Relaxed point defects in Nb2SiFeMnRu (P21/m)

Each is one defect in a periodic cell, named by the atoms that it adds and removes. Nearby atoms may have rearranged, and its site needn't be the most stable one. Unless it was free, the lattice is the bulk crystal's, which may come from another functional.

One Nb vacancy (Fe8Mn8Nb15Ru8Si8, net moment 1.5 μB), relaxed in r2SCAN:
47
Lattice="-5.007 8.0018 0.0505 5.007 8.0018 -0.0505 -4.938 0 -8.4193" pbc="T T T"
Si -4.942 12.01 -8.404
Si -4.928 15.993 -8.41
Mn -3.663 2.006 -7.731
Ru -6.209 10.008 -7.692
Mn -3.664 9.996 -7.727
Ru -1.198 9.978 -7.726
Nb -2.484 4.499 -7.032
Fe -4.938 6.002 -6.98
Nb -7.433 7.497 -6.987
Nb -2.418 7.514 -6.989
Nb -2.437 12.485 -7.042
Fe -4.898 14.01 -6.869
Fe -2.456 1.978 -5.652
Mn 0.069 8.504 -5.681
Fe -2.459 9.984 -5.654
Nb -4.936 3.455 -5.613
Nb -4.931 8.518 -5.604
Nb -4.969 11.539 -5.596
Ru -6.262 5.986 -4.914
Mn -3.759 5.993 -4.902
Ru -1.11 6.021 -4.875
Si -2.478 3.999 -4.216
Si -7.451 7.972 -4.175
Si -2.528 7.978 -4.174
Si -2.495 12.019 -4.238
Ru 1.24 9.942 -3.57
Mn -1.212 1.991 -3.511
Ru -3.762 10.018 -3.491
Mn -1.22 9.996 -3.524
Nb -0.067 4.484 -2.778
Nb -5.009 7.503 -2.765
Nb -0.049 7.511 -2.836
Nb -0.011 12.486 -2.833
Fe -2.557 13.996 -2.814
Fe -2.528 5.981 -2.747
Nb 2.542 8.481 -1.457
Fe 0.005 10.001 -1.454
Fe -0.002 1.998 -1.445
Nb -2.497 3.483 -1.407
Nb -2.491 8.504 -1.395
Nb -2.485 11.514 -1.414
Ru -3.743 5.992 -0.657
Mn -1.284 6.007 -0.689
Ru 1.268 6.009 -0.738
Mn -1.276 14.005 -0.703
Si -0.008 4.003 -0.002
Si -0.001 7.997 -0.003

One Mn vacancy (Fe8Mn7Nb16Ru8Si8, net moment 2.2 μB), relaxed in r2SCAN:
47
Lattice="-5.007 8.0018 0.0505 5.007 8.0018 -0.0505 -4.938 0 -8.4193" pbc="T T T"
Si -4.936 0.025 -8.389
Si -4.936 3.976 -8.389
Ru -6.316 10.002 -7.751
Mn -3.673 10.002 -7.724
Ru -1.164 10.002 -7.723
Nb -2.441 4.479 -7.027
Fe -4.955 6.001 -6.974
Nb -7.448 7.524 -6.976
Nb -2.481 7.486 -7.021
Nb -2.481 12.518 -7.021
Fe -4.955 14.003 -6.974
Fe -2.511 2 -5.738
Fe -2.468 10.002 -5.654
Nb -4.971 3.509 -5.59
Nb -4.947 8.505 -5.602
Nb 0.036 8.494 -5.64
Nb -4.947 11.499 -5.602
Ru -6.203 6.007 -4.883
Mn -3.746 6.011 -4.9
Ru -1.196 5.995 -4.933
Mn -3.746 13.994 -4.9
Si -2.477 0.005 -4.22
Si -2.477 3.995 -4.22
Si -2.467 8.006 -4.215
Si -2.467 11.998 -4.215
Mn -1.202 2 -3.501
Ru -3.742 10.002 -3.472
Mn -1.19 10.002 -3.522
Ru 1.268 10.002 -3.548
Nb 0.005 4.484 -2.801
Fe -2.479 6.003 -2.763
Nb -5.002 7.519 -2.751
Nb 0.02 7.495 -2.81
Nb 0.02 12.509 -2.81
Fe -2.479 14.002 -2.763
Fe 0.033 10.002 -1.453
Fe 0.083 2 -1.391
Nb -2.473 3.508 -1.383
Nb -2.411 8.485 -1.426
Nb 2.534 8.494 -1.433
Nb -2.411 11.519 -1.426
Ru -3.728 6.022 -0.667
Mn -1.263 5.989 -0.693
Ru 1.279 5.981 -0.718
Mn -1.263 14.016 -0.693
Si 0.004 8.006 0
Si 0.004 11.999 0

One Fe vacancy (Fe7Mn8Nb16Ru8Si8, net moment 1.8 μB), relaxed in r2SCAN:
47
Lattice="-5.007 8.0018 0.0505 5.007 8.0018 -0.0505 -4.938 0 -8.4193" pbc="T T T"
Si -4.935 0.01 -8.41
Si -4.935 3.991 -8.41
Mn -3.641 10.002 -7.746
Ru -1.184 10.002 -7.732
Mn -3.612 2 -7.63
Ru -6.197 10.002 -7.575
Nb -2.446 4.492 -7.051
Fe -4.953 6.002 -6.977
Nb -7.453 7.511 -7.001
Nb -2.457 7.482 -7.032
Nb -2.457 12.523 -7.032
Fe -4.953 14.002 -6.977
Nb -4.866 8.482 -5.654
Fe -2.454 10.002 -5.65
Nb -4.866 11.522 -5.654
Nb -4.998 3.523 -5.576
Nb 0.009 8.48 -5.626
Ru -6.201 6.03 -4.885
Mn -3.74 5.997 -4.909
Ru -1.194 5.973 -4.935
Mn -3.74 14.007 -4.909
Si 2.487 8.001 -4.253
Si -2.52 4.001 -4.202
Si -2.465 7.997 -4.203
Si -2.465 12.007 -4.203
Mn -1.236 2 -3.597
Ru 1.24 10.002 -3.621
Ru -3.763 10.002 -3.493
Mn -1.22 10.002 -3.489
Nb 0.001 4.488 -2.822
Fe -2.489 6.001 -2.765
Nb -5.006 7.515 -2.771
Nb -0.012 7.488 -2.807
Nb -0.012 12.516 -2.807
Fe -2.489 14.004 -2.765
Nb 2.519 8.499 -1.453
Fe 0.008 2 -1.445
Nb -2.488 3.503 -1.403
Nb -2.474 8.503 -1.394
Fe 0.01 10.002 -1.444
Nb -2.474 11.501 -1.394
Ru -3.733 6.011 -0.673
Mn -1.272 5.996 -0.693
Ru 1.274 5.992 -0.723
Mn -1.272 14.009 -0.693
Si -0.001 8.008 -0.016
Si -0.001 11.997 -0.016

One Ru vacancy (Fe8Mn8Nb16Ru7Si8, net moment 1.3 μB), relaxed in r2SCAN:
47
Lattice="-5.007 8.0018 0.0505 5.007 8.0018 -0.0505 -4.938 0 -8.4193" pbc="T T T"
Si -4.938 0.01 -8.408
Si -4.938 3.991 -8.408
Si -5.019 8.046 -8.385
Si -5.019 11.958 -8.385
Mn -3.541 2 -7.782
Mn -3.75 10.002 -7.703
Ru -1.218 10.002 -7.737
Nb -2.502 4.51 -7.013
Fe -4.966 6 -6.963
Nb -7.509 7.493 -6.962
Nb -2.48 7.497 -7.018
Nb -2.48 12.507 -7.018
Fe -4.966 14.004 -6.963
Fe -2.323 2 -5.729
Nb 0.067 8.512 -5.652
Fe -2.466 10.002 -5.655
Nb -4.94 3.49 -5.602
Nb -4.967 8.496 -5.573
Nb -4.967 11.509 -5.573
Ru -6.205 5.996 -4.867
Mn -3.748 5.996 -4.899
Ru -1.198 6.006 -4.918
Mn -3.748 14.008 -4.899
Si 2.525 8.013 -4.268
Si -2.482 3.99 -4.218
Si -2.486 8.004 -4.209
Si -2.486 12 -4.209
Mn -1.216 2 -3.506
Ru -3.759 10.002 -3.487
Mn -1.208 10.002 -3.513
Ru 1.244 10.002 -3.526
Nb -0.01 4.504 -2.804
Fe -2.5 6.002 -2.755
Nb -5.017 7.499 -2.753
Nb -0.003 7.513 -2.808
Nb -0.003 12.491 -2.808
Fe -2.5 14.002 -2.755
Fe 0.001 2 -1.44
Nb -2.493 3.5 -1.387
Nb -2.506 8.492 -1.417
Nb 2.514 8.503 -1.437
Fe -0.053 10.002 -1.392
Nb -2.506 11.513 -1.417
Ru -3.759 5.975 -0.666
Mn -1.29 6.005 -0.683
Ru 1.248 6.027 -0.717
Mn -1.29 13.999 -0.683

One Si vacancy (Fe8Mn8Nb16Ru8Si7), relaxed in r2SCAN:
47
Lattice="-5.007 8.0018 0.0505 5.007 8.0018 -0.0505 -4.938 0 -8.4193" pbc="T T T"
Ru -1.193 9.855 -7.795
Mn -3.701 1.891 -7.749
Ru -6.221 10.02 -7.705
Mn -3.673 10.02 -7.72
Nb -2.471 4.482 -7.017
Fe -4.953 5.97 -6.974
Nb -7.405 7.481 -6.966
Nb -2.54 7.506 -6.986
Nb -2.449 12.465 -7.026
Fe -4.937 14.08 -6.975
Fe -2.468 1.994 -5.669
Fe -2.445 9.998 -5.665
Nb -4.953 3.482 -5.609
Nb -4.953 8.51 -5.6
Nb 0.043 8.489 -5.634
Nb -4.943 11.514 -5.599
Ru -6.199 5.992 -4.882
Mn -3.746 5.994 -4.893
Ru -1.2 5.995 -4.935
Mn -3.74 14.004 -4.897
Si -2.469 0 -4.21
Si -2.476 4 -4.209
Si -2.469 8.002 -4.21
Si -2.463 12.004 -4.21
Mn -1.198 2 -3.522
Ru -3.739 10.008 -3.484
Mn -1.192 10.009 -3.526
Ru 1.261 10.01 -3.537
Nb 0.005 4.489 -2.82
Fe -2.492 6.006 -2.755
Nb -4.981 7.514 -2.785
Nb 0.015 7.494 -2.82
Nb 0.015 12.522 -2.81
Fe -2.47 14.01 -2.75
Nb 2.467 8.523 -1.453
Fe -0.001 1.924 -1.444
Nb -2.488 3.539 -1.394
Nb -2.398 8.497 -1.432
Fe 0.015 10.033 -1.445
Nb -2.467 11.522 -1.403
Mn -1.265 5.984 -0.699
Ru 1.282 5.984 -0.714
Mn -1.238 14.112 -0.67
Ru -3.745 6.149 -0.625
Si -0.018 3.951 0
Si 0 8.002 0
Si 0.018 12.052 0
